Relaxed surfaces of Cu3Ir4O12 (Im-3)

Miller indices refer to the conventional cell with roughly a = 7.5 Å. A slab's termination, or an adsorbate's site, needn't be the most stable one. Unless it was free, the lattice is the bulk crystal's, which may come from another functional.

A (310) slab (12 Cu, 16 Ir and 48 O atoms, net moment 14.1 μB), relaxed in r2SCAN with the first 29 atoms held:
76
Lattice="7.3709 0 0 -3.6854 11.6544 0 0 0 23.5551" pbc="T T F"
O -2.379 10.061 10.022
O 2.379 10.061 10.022
O 1.353 3.57 10.317
O 6.018 3.57 10.317
O 3.685 7.523 10.258
O 0 11.359 10.405
Ir 1.843 0 11.069
Ir 5.528 0 11.069
Cu 0 5.827 11.069
Cu 3.685 5.827 11.069
O 0 0.295 11.733
O -1.353 8.084 11.822
O 1.353 8.084 11.822
O 3.685 4.131 11.881
O 2.379 1.593 12.117
O 4.992 1.593 12.117
Ir 1.843 3.496 12.235
Ir 5.528 3.496 12.235
Cu 0 9.323 12.235
O -1.306 5.399 12.353
O 1.306 5.399 12.353
O 0 2.862 12.589
O -1.353 10.563 12.648
O 1.353 10.563 12.648
O 3.685 6.697 12.736
Cu 0 1.165 13.4
Cu 3.685 1.165 13.4
Ir -1.843 6.993 13.4
Ir 1.843 6.993 13.4
O 0 1.753 7.2
O 2.331 5.744 7.264
O 5.04 5.744 7.264
O -2.335 11.088 7.54
O 2.335 11.088 7.54
Cu 3.685 6.957 7.647
Ir 1.776 1.242 7.729
Ir 5.595 1.242 7.729
O 2.346 3.046 7.736
O 5.025 3.046 7.736
O 3.685 0.55 7.773
O 0 4.439 8.083
O -2.351 8.185 8.07
O 2.351 8.185 8.07
Cu 0 10.528 8.64
Ir 1.839 4.648 8.664
Ir 5.532 4.648 8.664
Cu 3.685 10.503 8.676
O 3.685 4.875 9.413
O 0 8.796 9.401
O 1.373 1.204 9.597
O 5.998 1.204 9.597
O -1.354 6.221 9.817
O 1.354 6.221 9.817
Ir -1.845 8.148 9.859
Ir 1.845 8.148 9.859
Cu 0 2.381 9.993
O 0 7.069 14.147
O 3.685 11.09 14.079
O 2.285 3.404 14.215
O 5.086 3.404 14.215
Cu 3.685 4.677 14.618
Ir -1.836 10.873 14.607
Ir 1.836 10.873 14.607
O -2.037 8.679 14.776
O 2.037 8.679 14.776
O 0 1.962 15.033
O 2.46 6.088 15.006
O 4.911 6.088 15.006
Cu 0 8.63 15.086
O 0 10.468 15.237
Ir 1.945 1.712 15.331
Ir 5.426 1.712 15.331
Cu 3.685 7.602 15.281
O 3.685 1.842 15.974
O 1.527 0.087 16.264
O 5.844 0.087 16.264

A (310) slab with CH3 added as an adsorbate (1 C, 12 Cu, 3 H, 16 Ir and 48 O atoms, net moment 12.2 μB), relaxed in r2SCAN with the first 39 atoms held:
80
Lattice="7.3709 0 0 -3.6854 11.6544 0 0 0 23.5551" pbc="T T F"
O 1.527 0.087 6.042
O 5.844 0.087 6.042
O 3.685 1.842 6.331
Ir 1.945 1.712 6.974
Ir 5.426 1.712 6.974
Cu 3.685 7.602 7.024
O 0 10.468 7.069
Cu 0 8.63 7.219
O 0 1.962 7.272
O 2.46 6.088 7.299
O 4.911 6.088 7.299
O -2.037 8.679 7.529
O 2.037 8.679 7.529
Cu 3.685 4.677 7.687
Ir -1.836 10.873 7.698
Ir 1.836 10.873 7.698
O 2.285 3.404 8.09
O 5.086 3.404 8.09
O 0 7.069 8.159
O 3.685 11.09 8.226
Cu 0 1.165 8.905
Cu 3.685 1.165 8.905
Ir -1.843 6.993 8.905
Ir 1.843 6.993 8.905
O 3.685 6.697 9.569
O 0 2.862 9.716
O -1.353 10.563 9.657
O 1.353 10.563 9.657
O -1.306 5.399 9.953
O 1.306 5.399 9.953
Ir 1.843 3.496 10.07
Ir 5.528 3.496 10.07
Cu 0 9.323 10.07
O 2.379 1.593 10.188
O 4.992 1.593 10.188
O 3.685 4.131 10.424
O -1.353 8.084 10.483
O 1.353 8.084 10.483
O 0 0.295 10.572
Cu 0.01 5.83 11.248
Cu 3.696 5.825 11.24
Ir -1.827 11.645 11.22
Ir 1.824 11.647 11.233
O 3.697 7.576 11.941
O -0.008 11.428 11.931
O 1.428 3.495 12.009
O 6.114 3.707 11.978
Cu -0.03 2.388 12.309
O -2.355 10.085 12.34
Ir -1.841 8.166 12.435
Ir 1.865 8.164 12.446
O 2.35 10.117 12.394
O 1.359 6.233 12.489
O -1.327 6.262 12.504
O 5.84 1.314 12.657
O 1.126 1.018 12.762
O 3.708 4.955 12.916
O 0.011 8.811 12.914
Ir 1.838 4.631 13.583
Ir 5.57 4.698 13.656
Cu 0.019 10.546 13.68
Cu 3.734 10.538 13.677
O -2.352 8.212 14.225
O 2.396 8.207 14.224
O 0.039 4.493 14.252
O 3.741 0.579 14.543
Ir 1.85 1.262 14.543
O 2.413 3.055 14.513
Ir 5.662 1.285 14.566
O 5.087 3.095 14.587
Cu 3.732 6.991 14.67
O -2.254 11.104 14.806
O 2.42 11.149 14.812
O 0.062 1.804 15.075
O 5.069 5.769 15.084
O 2.327 5.786 15.156
C 2.42 5.17 16.44
H 3.266 4.483 16.49
H 1.488 4.634 16.625
H 2.535 5.964 17.178

A (310) slab with CH3 added as an adsorbate (1 C, 12 Cu, 3 H, 16 Ir and 48 O atoms, net moment 12.6 μB), relaxed in r2SCAN with the first 39 atoms held:
80
Lattice="7.3709 0 0 -3.6854 11.6544 0 0 0 23.5551" pbc="T T F"
O 1.527 0.087 6.042
O 5.844 0.087 6.042
O 3.685 1.842 6.331
Ir 1.945 1.712 6.974
Ir 5.426 1.712 6.974
Cu 3.685 7.602 7.024
O 0 10.468 7.069
Cu 0 8.63 7.219
O 0 1.962 7.272
O 2.46 6.088 7.299
O 4.911 6.088 7.299
O -2.037 8.679 7.529
O 2.037 8.679 7.529
Cu 3.685 4.677 7.687
Ir -1.836 10.873 7.698
Ir 1.836 10.873 7.698
O 2.285 3.404 8.09
O 5.086 3.404 8.09
O 0 7.069 8.159
O 3.685 11.09 8.226
Cu 0 1.165 8.905
Cu 3.685 1.165 8.905
Ir -1.843 6.993 8.905
Ir 1.843 6.993 8.905
O 3.685 6.697 9.569
O 0 2.862 9.716
O -1.353 10.563 9.657
O 1.353 10.563 9.657
O -1.306 5.399 9.953
O 1.306 5.399 9.953
Ir 1.843 3.496 10.07
Ir 5.528 3.496 10.07
Cu 0 9.323 10.07
O 2.379 1.593 10.188
O 4.992 1.593 10.188
O 3.685 4.131 10.424
O -1.353 8.084 10.483
O 1.353 8.084 10.483
O 0 0.295 10.572
Cu 3.689 5.829 11.24
Ir -1.831 11.639 11.226
Ir 1.823 11.637 11.224
Cu 0 5.827 11.256
O 3.689 7.589 11.927
O -0.004 11.41 11.927
O 6.008 3.64 11.997
O 1.264 3.677 11.961
Cu -0.022 2.408 12.303
Ir -1.85 8.166 12.438
Ir 1.861 8.165 12.441
O -2.353 10.103 12.377
O 2.353 10.101 12.369
O -1.35 6.248 12.5
O 1.314 6.258 12.546
O 1.38 1.237 12.681
O 5.988 1.214 12.692
O 3.67 5.001 12.932
O 0.007 8.797 12.934
Ir 1.811 4.648 13.599
Ir 5.534 4.689 13.654
Cu 0 10.539 13.675
Cu 3.681 10.527 13.69
O -2.35 8.204 14.231
O 2.411 8.23 14.228
O -0.017 4.467 14.269
O 3.679 0.57 14.541
O 2.332 3.07 14.503
Ir 1.776 1.264 14.562
Ir 5.583 1.271 14.563
O 5.009 3.074 14.552
Cu 3.714 7 14.668
O -2.348 11.125 14.819
O 2.335 11.132 14.818
O -0.005 1.799 15.076
O 5.068 5.776 15.075
O 2.345 5.749 15.188
H 0.622 6.919 15.437
C 1.295 6.279 16.009
H 0.738 5.439 16.424
H 1.764 6.853 16.808
